Relaxed structures: I4/mmm Ca4Bi2O(001) on Pnna GeAsSe(001)

5 cells of Ca4Bi2O(001) on 2 of GeAsSe(001), with [120] along [100]; the film is strained by −3.5% and −3.6% in the plane and +2.1% along its normal. The learned potential PET-MAD placed the film on the substrate, for up to three pairs of terminations. DFT then relaxed up to 6 Å on each side of the interface, with the rest of the substrate held and the rest of the film rigid, and the same atoms of each slab alone.

The strained slab of I4/mmm Ca4Bi2O(001) alone (30 Bi, 60 Ca and 15 O atoms), relaxed in r2SCAN+rVV10:
105
Lattice="10.1823 0 0 0 10.1889 0 0 0 35.84" pbc="T T F"
Ca 10.086 1.899 6.869
Ca 6.013 3.937 6.868
Ca 1.941 5.975 6.868
Ca 8.05 8.013 6.87
Ca 3.977 10.05 6.868
Bi 7.032 0.88 7.094
Bi 2.959 2.918 7.094
Bi 9.068 4.956 7.094
Bi 4.995 6.994 7.094
Bi 0.923 9.031 7.094
O 10.087 1.899 9.403
O 6.014 3.937 9.403
O 1.941 5.975 9.405
O 8.05 8.012 9.402
O 3.977 10.05 9.404
Ca 1.941 0.881 9.487
Ca 4.996 1.899 9.486
Ca 8.05 2.918 9.486
Ca 0.922 3.937 9.486
Ca 3.977 4.955 9.486
Ca 7.032 5.974 9.486
Ca 10.087 6.993 9.485
Ca 2.959 8.012 9.487
Ca 6.014 9.031 9.486
Ca 9.069 10.049 9.486
Bi 7.033 0.88 11.884
Bi 2.96 2.918 11.884
Bi 9.069 4.956 11.884
Bi 4.996 6.994 11.884
Bi 0.924 9.031 11.884
Ca 10.086 1.899 12.307
Ca 6.014 3.937 12.307
Ca 1.941 5.975 12.307
Ca 8.05 8.012 12.307
Ca 3.977 10.05 12.307
Ca 7.03 0.879 15.127
Ca 2.957 2.917 15.127
Ca 9.067 4.954 15.127
Ca 4.994 6.992 15.127
Ca 0.921 9.03 15.127
Bi 10.086 1.898 15.553
Bi 6.013 3.936 15.553
Bi 1.94 5.973 15.553
Bi 8.049 8.011 15.553
Bi 3.976 10.049 15.553
Ca 1.94 0.879 17.921
O 7.032 0.878 17.921
Ca 4.996 1.898 17.92
O 2.959 2.916 17.921
Ca 8.049 2.917 17.921
Ca 0.923 3.936 17.92
Ca 3.976 4.955 17.921
O 9.068 4.954 17.921
Ca 7.032 5.974 17.92
O 4.995 6.991 17.921
Ca 10.085 6.992 17.921
Ca 2.959 8.011 17.92
O 0.922 9.029 17.921
Ca 6.012 9.03 17.921
Ca 9.069 10.049 17.92
Bi 10.088 1.899 20.29
Bi 6.015 3.937 20.29
Bi 1.942 5.975 20.29
Bi 8.051 8.012 20.29
Bi 3.978 10.05 20.29
Ca 7.032 0.88 20.712
Ca 2.959 2.918 20.712
Ca 9.068 4.956 20.712
Ca 4.995 6.994 20.712
Ca 0.922 9.031 20.712
Ca 10.085 1.898 23.533
Ca 6.012 3.935 23.533
Ca 1.939 5.973 23.533
Ca 8.048 8.011 23.533
Ca 3.975 10.049 23.533
Bi 7.031 0.879 23.958
Bi 2.958 2.917 23.958
Bi 9.068 4.955 23.958
Bi 4.995 6.992 23.958
Bi 0.922 9.03 23.958
Ca 1.938 0.88 26.34
Ca 4.995 1.899 26.34
Ca 8.048 2.918 26.34
Ca 0.922 3.937 26.34
Ca 3.975 4.956 26.34
Ca 7.031 5.974 26.34
Ca 10.084 6.994 26.34
Ca 2.958 8.012 26.34
Ca 6.011 9.031 26.34
Ca 9.068 10.05 26.34
O 10.085 1.899 26.43
O 6.012 3.937 26.43
O 1.939 5.975 26.43
O 8.049 8.013 26.43
O 3.976 10.05 26.43
Bi 7.031 0.882 28.76
Bi 2.958 2.92 28.76
Bi 9.067 4.957 28.76
Bi 4.994 6.995 28.76
Bi 0.921 9.033 28.76
Ca 10.084 1.901 28.949
Ca 6.011 3.938 28.949
Ca 1.938 5.976 28.949
Ca 8.048 8.014 28.949
Ca 3.975 10.052 28.949
